Relaxed point defects in Ca5Ga6O14 (Cmc21)

Each is one defect in a periodic cell, named by the atoms that it adds and removes. Nearby atoms may have rearranged, and its site needn't be the most stable one. Unless it was free, the lattice is the bulk crystal's, which may come from another functional.

One interstitial Co atom (Ca20CoGa24O56, charge +3, atomic moments summing to 3.8 μB), loosely relaxed in r2SCAN:
101
Lattice="0 -11.2692 0 11.4901 0 0 5.745 -5.6346 10.4729" pbc="T T T"
Ca 5.071 -5.511 0.043
Ca 1.707 -7.767 0.427
Ca 9.963 -7.616 0.437
Ca 4.117 -2.089 0.48
Ca 7.464 -1.672 0.461
O 5.743 -11.434 1.118
O 11.467 -5.732 1.138
Co 7.425 -4.473 1.206
O 11.564 -9.034 1.346
O 5.811 -3.492 1.345
O 8.811 -11.441 1.538
O 3.168 -5.951 1.514
O 8.409 -5.919 1.452
O 2.691 -11.59 1.607
O 8.816 -3.135 1.563
O 3.357 -8.797 1.676
O 8.275 -8.609 1.699
O 2.489 -3.172 1.717
O 11.522 -1.37 1.768
O 5.748 -6.825 1.853
Ga 4.11 -7.326 2.517
Ga 7.41 -7.156 2.531
Ga 1.693 -1.666 2.484
Ga 10.024 -12.294 2.668
Ga 2.83 -10.179 2.809
Ga 8.598 -10.04 2.752
Ga 2.913 -4.619 2.802
Ga 5.753 -11.25 2.914
Ga 11.422 -5.701 2.946
Ga 11.499 -9.126 3.147
Ga 5.699 -3.398 3.231
Ga 8.863 -3.643 3.317
O 10.221 -10.462 3.649
O 7.201 -4.383 3.612
O 5.825 -12.937 3.799
O 4.304 -10.559 3.848
O 7.204 -10.493 3.834
O 11.238 -7.402 3.812
O 12.956 -5.083 3.818
O 10.111 -4.802 3.928
O 13.016 -9.737 4.039
O 4.246 -4.201 3.993
O 9.375 -13.287 4.105
O 13.414 -12.953 4.288
O 3.796 -7.358 4.296
O 7.552 -7.374 4.311
Ca 4.013 -12.466 5.192
Ca 13.157 -6.966 5.205
Ca 9.518 -6.675 5.201
Ca 7.547 -12.331 5.259
Ca 5.483 -5.97 5.284
Ca 12.007 -11.471 5.485
Ca 3.985 -9.253 5.735
Ca 13.28 -3.667 5.657
Ca 7.241 -9.171 5.751
Ca 10.079 -3.655 5.995
O 5.688 -11.141 6.328
O 11.578 -5.528 6.348
O 11.677 -13.485 6.594
O 5.591 -7.872 6.603
O 8.719 -10.928 6.828
O 14.764 -5.388 6.759
O 8.273 -13.778 6.879
O 14.857 -13.783 6.922
O 13.981 -11.022 6.91
O 8.963 -8.131 6.898
O 8.585 -5.283 6.895
O 5.846 -4.308 6.917
O 13.881 -8.186 7.067
O 11.449 -9.98 7.213
Ga 4.218 -15.264 7.675
Ga 7.456 -15.259 7.693
Ga 9.742 -9.605 7.714
Ga 13.096 -9.647 7.918
Ga 8.648 -12.364 8.005
Ga 14.514 -6.714 8.026
Ga 14.31 -12.439 8.086
Ga 5.754 -11.27 8.13
Ga 8.587 -6.731 8.061
Ga 11.52 -5.672 8.15
Ga 11.528 -13.532 8.404
Ga 5.764 -7.842 8.408
O 11.33 -15.27 8.979
O 5.905 -9.595 8.977
O 13.072 -6.152 9.034
O 10.042 -12.7 9.126
O 7.168 -12.062 9.059
O 15.754 -11.863 9.071
O 10.124 -6.506 9.064
O 7.171 -6.938 9.177
O 13.063 -13.026 9.297
O 15.769 -7.165 9.286
O 7.627 -15.222 9.5
O 15.524 -15.175 9.481
O 9.497 -9.571 9.528
O 13.352 -9.614 9.747
Ca 13.346 -15.395 10.24
Ca 5.791 -16.593 10.427
Ca 9.659 -15.854 10.425
Ca 15.664 -9.908 10.41
Ca 7.507 -10.159 10.468

One interstitial Co atom (Ca20CoGa24O56, charge +1, atomic moments summing to 2 μB), loosely relaxed in r2SCAN:
101
Lattice="0 -11.2692 0 11.4901 0 0 5.745 -5.6346 10.4729" pbc="T T T"
Ca 1.65 -7.695 0.462
Ca 9.84 -7.694 0.461
Ca 4.133 -2.067 0.457
Ca 7.353 -2.068 0.458
O 5.743 -11.422 1.122
O 11.49 -5.813 1.073
O 11.489 -9 1.37
O 5.743 -3.394 1.389
O 2.757 -11.56 1.612
O 8.731 -11.562 1.614
O 3.315 -8.744 1.698
O 8.177 -8.745 1.699
O 2.993 -5.937 1.659
O 8.498 -5.939 1.658
O 2.476 -3.111 1.665
O 9.01 -3.111 1.665
O 11.489 -1.158 1.699
O 5.745 -6.817 1.836
Ga 1.655 -1.588 2.361
Ga 9.833 -1.59 2.36
Ga 4.093 -7.239 2.492
Ga 7.397 -7.24 2.491
Ga 2.821 -10.136 2.814
Ga 8.667 -10.138 2.816
Ga 2.928 -4.495 2.825
Ga 8.561 -4.497 2.824
Ga 5.743 -11.283 2.926
Ga 11.491 -5.703 2.862
Ga 11.487 -9.046 3.186
Ga 5.745 -3.402 3.208
O 5.745 -12.931 3.846
O 4.29 -10.545 3.847
O 7.195 -10.544 3.846
O 11.488 -7.294 3.84
O 10.115 -4.801 3.821
O 12.865 -4.801 3.823
Co 11.489 -3.086 3.762
O 10.045 -9.892 3.98
O 12.931 -9.891 3.977
O 4.279 -4.203 4.009
O 7.21 -4.207 4.008
O 9.854 -13.096 4.208
O 13.123 -13.095 4.208
O 3.894 -7.319 4.303
O 7.597 -7.319 4.303
Ca 3.909 -12.429 5.191
Ca 7.583 -12.429 5.19
Ca 9.66 -6.762 5.2
Ca 13.319 -6.763 5.201
Ca 5.746 -5.953 5.244
Ca 11.489 -11.551 5.282
Ca 4.112 -9.21 5.713
Ca 7.379 -9.211 5.712
Ca 9.858 -3.637 5.889
Ca 13.123 -3.636 5.888
O 5.745 -11.186 6.337
O 11.49 -5.484 6.371
O 5.746 -7.894 6.618
O 11.489 -13.492 6.684
O 8.832 -10.981 6.811
O 14.148 -10.978 6.811
O 8.189 -13.767 6.941
O 14.79 -13.766 6.942
O 9.028 -8.136 6.924
O 13.951 -8.135 6.925
O 8.441 -5.324 6.851
O 14.535 -5.322 6.853
O 11.49 -9.967 7.021
O 5.743 -4.402 7.055
Ga 7.387 -15.267 7.724
Ga 15.59 -15.266 7.724
Ga 9.838 -9.629 7.706
Ga 13.141 -9.628 7.705
Ga 8.701 -12.36 8.054
Ga 14.278 -12.358 8.053
Ga 5.746 -11.287 8.144
Ga 8.538 -6.741 8.054
Ga 14.443 -6.74 8.056
Ga 11.492 -5.647 8.177
Ga 5.746 -7.886 8.441
Ga 11.49 -13.497 8.499
O 11.491 -15.257 9.08
O 7.201 -12.008 9.06
O 15.778 -12.006 9.059
O 5.745 -9.63 9.056
O 10.036 -6.38 9.067
O 12.944 -6.381 9.069
O 7.189 -7.041 9.233
O 15.794 -7.04 9.232
O 10.026 -12.677 9.271
O 12.952 -12.674 9.27
O 7.598 -15.215 9.528
O 15.381 -15.215 9.529
O 9.647 -9.589 9.516
O 13.331 -9.589 9.516
Ca 5.745 -16.542 10.394
Ca 9.675 -15.769 10.446
Ca 13.305 -15.77 10.448
Ca 7.568 -10.135 10.425
Ca 15.411 -10.134 10.423
Ca 11.49 -10.945 10.467

One interstitial Co atom (Ca20CoGa24O56, charge +2, atomic moments summing to 2.9 μB), loosely relaxed in r2SCAN:
101
Lattice="0 -11.2692 0 11.4901 0 0 5.745 -5.6346 10.4729" pbc="T T T"
Ca 1.653 -7.696 0.458
Ca 9.832 -7.697 0.457
Ca 4.143 -2.069 0.454
Ca 7.347 -2.07 0.463
O 5.749 -11.41 1.115
O 11.485 -5.806 1.061
O 11.489 -8.993 1.363
O 5.743 -3.399 1.394
O 2.777 -11.537 1.605
O 8.72 -11.546 1.614
O 11.498 -1.222 1.614
O 3.331 -8.726 1.697
O 8.161 -8.736 1.706
O 2.946 -5.931 1.708
O 8.53 -5.933 1.698
O 2.461 -3.097 1.656
O 9.03 -3.102 1.662
O 5.743 -6.769 1.867
Ga 9.846 -1.557 2.299
Ga 1.661 -1.548 2.306
Ga 4.09 -7.217 2.507
Ga 7.395 -7.224 2.503
Ga 2.841 -10.113 2.812
Ga 8.65 -10.126 2.823
Ga 11.482 -5.761 2.844
Ga 2.917 -4.461 2.828
Ga 8.566 -4.47 2.83
Ga 5.742 -11.279 2.918
Ga 11.487 -9.07 3.173
Ga 5.741 -3.399 3.211
O 5.73 -12.926 3.845
O 10.168 -4.739 3.804
O 12.791 -4.709 3.795
Co 11.509 -3.1 3.828
O 7.192 -10.553 3.861
O 4.296 -10.54 3.854
O 11.494 -7.313 3.851
O 10.058 -9.937 3.965
O 12.926 -9.929 3.959
O 4.259 -4.183 4.022
O 7.22 -4.184 4.019
O 10.024 -13.174 4.137
O 13.025 -13.154 4.15
O 3.878 -7.317 4.316
O 7.61 -7.318 4.313
Ca 3.925 -12.417 5.206
Ca 7.499 -12.412 5.241
Ca 9.657 -6.767 5.213
Ca 13.324 -6.766 5.215
Ca 11.506 -11.496 5.311
Ca 5.745 -5.962 5.257
Ca 4.109 -9.203 5.719
Ca 7.376 -9.197 5.716
Ca 9.819 -3.682 5.946
Ca 13.172 -3.685 5.957
O 5.729 -11.226 6.345
O 11.495 -5.478 6.366
O 11.496 -13.532 6.637
O 5.742 -7.898 6.626
O 8.83 -10.984 6.803
O 14.119 -10.989 6.793
O 8.189 -13.768 6.944
O 14.798 -13.767 6.947
O 9.029 -8.135 6.926
O 13.946 -8.135 6.928
O 8.432 -5.333 6.856
O 14.553 -5.335 6.862
O 11.483 -9.953 7.031
O 5.747 -4.394 7.048
Ga 7.383 -15.268 7.731
Ga 15.602 -15.268 7.735
Ga 9.828 -9.63 7.711
Ga 13.138 -9.627 7.711
Ga 8.704 -12.358 8.055
Ga 14.273 -12.355 8.051
Ga 8.535 -6.746 8.063
Ga 14.449 -6.75 8.068
Ga 5.742 -11.293 8.157
Ga 11.495 -5.672 8.175
Ga 5.747 -7.891 8.449
Ga 11.491 -13.505 8.471
O 11.496 -15.265 9.045
O 7.204 -12.011 9.058
O 15.769 -12.005 9.059
O 5.745 -9.637 9.057
O 10.036 -6.383 9.067
O 12.947 -6.388 9.072
O 7.187 -7.044 9.24
O 15.797 -7.047 9.244
O 10.037 -12.684 9.255
O 12.943 -12.681 9.256
O 7.602 -15.212 9.531
O 15.382 -15.214 9.534
O 9.643 -9.594 9.52
O 13.332 -9.591 9.519
Ca 5.75 -16.533 10.368
Ca 9.686 -15.757 10.436
Ca 13.3 -15.765 10.441
Ca 7.571 -10.135 10.415
Ca 15.403 -10.135 10.414
Ca 11.492 -10.943 10.457

One interstitial Co atom (Ca20CoGa24O56, charge +4, atomic moments summing to 2.8 μB), loosely relaxed in r2SCAN:
101
Lattice="0 -11.2692 0 11.4901 0 0 5.745 -5.6346 10.4729" pbc="T T T"
Ca 5.082 -5.521 0.011
Ca 1.756 -4.537 0.012
Ca 1.755 -7.789 0.419
Ca 10.031 -7.652 0.412
Ca 4.084 -2.071 0.451
Ca 7.486 -1.599 0.484
O 5.74 -11.429 1.129
O 11.435 -5.731 1.156
Co 7.408 -4.428 1.224
O 8.35 -5.856 1.329
O 5.86 -3.425 1.269
O 11.603 -9.042 1.357
O 3.162 -5.967 1.515
O 8.865 -3.102 1.478
O 2.688 -11.601 1.609
O 8.822 -11.371 1.553
O 3.38 -8.821 1.69
O 8.308 -8.521 1.712
O 2.507 -3.179 1.737
O 11.531 -1.35 1.809
O 5.734 -6.803 1.851
Ga 4.103 -7.335 2.525
Ga 7.38 -7.116 2.541
Ga 1.707 -1.675 2.509
Ga 10.053 -12.182 2.695
Ga 2.835 -10.197 2.82
Ga 8.588 -9.971 2.762
Ga 2.917 -4.638 2.805
Ga 5.753 -11.242 2.922
Ga 11.442 -5.713 2.963
Ga 11.525 -9.115 3.159
O 7.268 -4.396 3.176
Ga 8.987 -3.578 3.226
Ga 5.689 -3.378 3.166
O 10.206 -10.41 3.672
O 5.884 -12.959 3.792
O 7.189 -10.443 3.829
O 11.255 -7.4 3.833
O 12.971 -5.091 3.836
O 4.296 -10.606 3.87
O 10.098 -4.807 3.917
O 4.312 -4.25 3.948
O 9.375 -13.252 4.079
O 13.022 -9.755 4.057
O 13.434 -12.977 4.312
O 3.771 -7.394 4.303
O 7.533 -7.296 4.32
Ca 4.046 -12.522 5.199
Ca 13.159 -6.976 5.24
Ca 9.534 -6.679 5.216
Ca 7.569 -12.286 5.261
Ca 5.379 -6.014 5.34
Ca 12.029 -11.48 5.507
Ca 13.241 -3.673 5.677
Ca 3.951 -9.304 5.761
Ca 7.219 -9.146 5.759
Ca 10.057 -3.659 5.999
O 5.68 -11.159 6.325
O 11.572 -5.522 6.349
O 11.651 -13.486 6.594
O 5.549 -7.901 6.625
O 8.687 -10.92 6.846
O 14.786 -5.429 6.757
O 8.258 -13.773 6.863
O 14.83 -13.811 6.929
O 8.958 -8.131 6.899
O 8.567 -5.282 6.88
O 5.84 -4.283 6.878
O 13.969 -11.028 6.953
O 13.85 -8.217 7.141
O 11.419 -10.052 7.29
Ga 4.221 -15.277 7.673
Ga 7.443 -15.254 7.682
Ga 9.709 -9.605 7.735
Ga 8.634 -12.371 8.007
Ga 13.062 -9.685 7.958
Ga 14.306 -12.466 8.098
Ga 5.763 -11.286 8.126
Ga 8.577 -6.722 8.054
Ga 14.516 -6.725 8.055
Ga 11.521 -5.666 8.153
Ga 11.51 -13.531 8.403
Ga 5.758 -7.859 8.427
O 11.331 -15.267 8.981
O 5.913 -9.614 8.977
O 13.078 -6.124 9.041
O 10.016 -12.724 9.137
O 7.16 -12.082 9.071
O 15.758 -11.886 9.063
O 10.118 -6.499 9.05
O 7.172 -6.951 9.179
O 13.044 -13.027 9.304
O 15.764 -7.185 9.312
O 7.626 -15.24 9.488
O 15.539 -15.185 9.478
O 9.479 -9.571 9.549
O 13.302 -9.705 9.835
Ca 13.349 -15.348 10.237
Ca 5.82 -16.608 10.44
Ca 9.665 -15.855 10.424
Ca 15.671 -9.944 10.385
